Relaxed structures: P-43m Cu3NbS4(110) on F-43m InSb(110)

2 cells of Cu3NbS4(110) on 3 of InSb(110), with [1-10] along [1-1-2]; the film is strained by +3.8% and +3.8% in the plane and −2.2% along its normal. The learned potential PET-MAD placed the film on the substrate, for up to three pairs of terminations. DFT then relaxed up to 6 Å on each side of the interface, with the rest of the substrate held and the rest of the film rigid, and the same atoms of each slab alone.

The interface (30 Cu, 30 In, 10 Nb, 40 S and 30 Sb atoms), relaxed in r2SCAN+rVV10:
140
Lattice="4.6157 6.5275 0 -9.2313 6.5275 0 0 0 56" pbc="T T F"
Sb -4.616 5.098 7.279
Sb 0 5.098 7.279
Sb -4.616 11.625 7.279
In -2.311 3.734 8.096
In 2.305 3.734 8.096
In -2.311 10.262 8.096
In -4.609 6.472 9.78
In 0.006 6.472 9.78
In -4.609 13 9.78
Sb -6.917 8.11 9.874
Sb -2.302 8.11 9.874
Sb 2.314 8.11 9.874
In -2.308 3.264 12.148
In 2.308 3.264 12.148
Sb -4.616 4.896 12.148
Sb 0 4.896 12.148
In -2.308 9.791 12.148
Sb -4.616 11.423 12.148
In 0 0 14.456
Sb -2.308 1.632 14.456
In -4.616 6.527 14.456
In 0 6.527 14.456
Sb -6.924 8.159 14.456
Sb -2.308 8.159 14.456
In -2.308 3.264 16.764
In 2.308 3.264 16.764
Sb -4.616 4.896 16.764
Sb 0 4.896 16.764
In -2.308 9.791 16.764
Sb -4.616 11.423 16.764
In 0 0 19.072
Sb -2.308 1.632 19.072
In -4.616 6.527 19.072
In 0 6.527 19.072
Sb -6.924 8.159 19.072
Sb -2.308 8.159 19.072
In -2.308 3.264 21.379
In 2.308 3.264 21.379
Sb -4.616 4.896 21.379
Sb 0 4.896 21.379
In -2.308 9.791 21.379
Sb -4.616 11.423 21.379
In 0 0 23.687
Sb -2.308 1.632 23.687
In -4.616 6.527 23.687
In 0 6.527 23.687
Sb -6.924 8.159 23.687
Sb -2.308 8.159 23.687
In 2.192 3.389 25.853
Sb -4.609 4.932 26.022
Sb -0.148 4.887 25.953
Sb -4.554 11.329 25.973
In -2.397 3.16 26.062
In -2.206 9.666 26.103
In 0.142 0.325 27.882
In -4.434 7.047 27.903
In -0.139 6.575 28.195
Sb -6.787 8.578 28.318
Sb 2.285 8.043 28.389
Sb -2.154 8.484 28.665
S 0.014 4.365 29.957
Cu -7.402 6.742 30.004
Cu -1.988 3.292 30.056
S -5.13 6.312 30.33
S -5.738 10.403 31.732
S -3.211 3.973 31.836
Nb -5.863 8.098 31.767
Cu 1.239 3.445 31.917
Nb -1.148 5.047 31.864
S -1.492 7.288 32.04
S -8.154 7.614 31.975
Cu -3.628 6.301 32.091
S -0.01 4.259 33.727
Cu -7.022 6.659 33.748
Cu -4.694 9.828 33.687
S -2.449 10.739 33.743
Cu -2.18 3.278 33.768
Cu -0.078 6.624 33.771
S 2.199 7.448 33.764
S -4.839 7.453 33.755
S -3.554 4.039 35.621
Cu 3.385 6.624 35.624
S -8.17 7.303 35.621
S -1.113 7.492 35.618
Nb 1.07 8.253 35.616
Cu -1.23 9.887 35.624
S -5.729 10.756 35.618
Nb -3.545 11.517 35.616
Cu -2.353 3.33 37.501
S -0.131 4.205 37.518
Cu -6.969 6.594 37.501
Cu -0.048 6.601 37.503
S -4.746 7.469 37.518
S 2.176 7.468 37.484
Cu -4.664 9.865 37.503
S -2.44 10.732 37.484
Cu 1.077 3.36 39.391
S -3.421 4.229 39.384
Nb -1.238 4.99 39.383
Cu -3.538 6.624 39.391
S -1.247 7.303 39.387
S -8.037 7.492 39.384
Nb -5.853 8.253 39.383
S -5.862 10.566 39.387
Cu -2.356 3.337 41.269
S -0.132 4.204 41.251
Cu -6.971 6.601 41.269
Cu -0.046 6.594 41.268
S -4.748 7.468 41.251
S 2.177 7.469 41.285
Cu -4.661 9.858 41.268
S -2.438 10.733 41.285
Nb 1.07 8.253 43.149
Nb -3.545 11.517 43.149
S -3.554 4.039 43.154
Cu 3.385 6.624 43.157
S -8.17 7.303 43.154
S -1.113 7.492 43.151
Cu -1.23 9.887 43.157
S -5.729 10.756 43.151
Cu -2.274 3.332 44.99
Cu -6.889 6.596 44.99
S 2.183 7.47 45.014
S -2.432 10.733 45.014
S -0.113 4.249 45.06
Cu -0.091 6.629 45.058
S -4.728 7.512 45.06
Cu -4.706 9.893 45.058
S -3.447 4.174 46.806
S -8.063 7.438 46.806
Cu 1.049 3.282 46.863
Cu -3.567 6.546 46.863
S -1.318 7.248 46.925
S -5.933 10.512 46.925
Nb -1.217 4.971 46.964
Nb -5.833 8.235 46.964
Cu -2.25 3.062 48.309
Cu -6.866 6.325 48.309
S -0.224 3.815 48.747
S -4.839 7.079 48.747

The strained slab of P-43m Cu3NbS4(110) alone (30 Cu, 10 Nb and 40 S atoms), relaxed in r2SCAN+rVV10:
80
Lattice="4.6157 6.5275 0 -9.2313 6.5275 0 0 0 32" pbc="T T F"
S -0.21 3.84 6.642
S -4.828 7.1 6.643
Cu -2.261 3.129 7.008
Cu -6.879 6.389 7.011
Nb -1.215 4.97 8.435
Nb -5.831 8.233 8.434
Cu 1.042 3.27 8.539
Cu -3.575 6.532 8.54
S -1.338 7.253 8.467
S -5.952 10.517 8.466
S -3.444 4.16 8.567
S -8.061 7.425 8.568
Cu -0.111 6.622 10.332
Cu -4.727 9.886 10.332
Cu -2.294 3.349 10.395
S -0.124 4.239 10.35
Cu -6.91 6.613 10.395
S -4.741 7.503 10.35
S 2.172 7.471 10.371
S -2.444 10.735 10.371
S -3.568 4.043 12.239
Cu 3.372 6.627 12.242
S -8.183 7.306 12.239
S -1.127 7.496 12.235
Nb 1.057 8.257 12.234
Cu -1.243 9.891 12.242
S -5.742 10.76 12.235
Nb -3.558 11.521 12.234
Cu -2.366 3.334 14.119
S -0.144 4.209 14.136
Cu -6.982 6.597 14.119
Cu -0.061 6.605 14.121
S -4.759 7.473 14.136
S 2.163 7.471 14.102
Cu -4.677 9.868 14.121
S -2.453 10.735 14.102
Cu 1.064 3.364 16.009
S -3.434 4.232 16.002
Nb -1.251 4.993 16
Cu -3.551 6.627 16.009
S -1.26 7.306 16.005
S -8.05 7.496 16.002
Nb -5.866 8.257 16
S -5.875 10.57 16.005
Cu -2.369 3.341 17.887
S -0.145 4.207 17.869
Cu -6.985 6.605 17.887
Cu -0.059 6.597 17.885
S -4.761 7.471 17.869
S 2.164 7.473 17.902
Cu -4.674 9.861 17.885
S -2.452 10.737 17.902
S -3.568 4.043 19.772
Cu 3.372 6.627 19.775
S -8.183 7.306 19.772
S -1.127 7.496 19.768
Nb 1.057 8.257 19.767
Cu -1.243 9.891 19.775
S -5.742 10.76 19.768
Nb -3.558 11.521 19.767
Cu -2.287 3.336 21.608
Cu -6.903 6.599 21.608
S 2.17 7.473 21.632
S -2.445 10.737 21.632
S -0.126 4.252 21.678
Cu -0.104 6.633 21.676
S -4.741 7.516 21.678
Cu -4.719 9.896 21.676
S -3.46 4.178 23.424
S -8.076 7.441 23.424
Cu 1.036 3.285 23.48
Cu -3.58 6.549 23.48
S -1.331 7.252 23.543
S -5.946 10.515 23.543
Nb -1.23 4.975 23.581
Nb -5.846 8.239 23.581
Cu -2.264 3.065 24.927
Cu -6.879 6.329 24.927
S -0.237 3.819 25.365
S -4.852 7.082 25.365
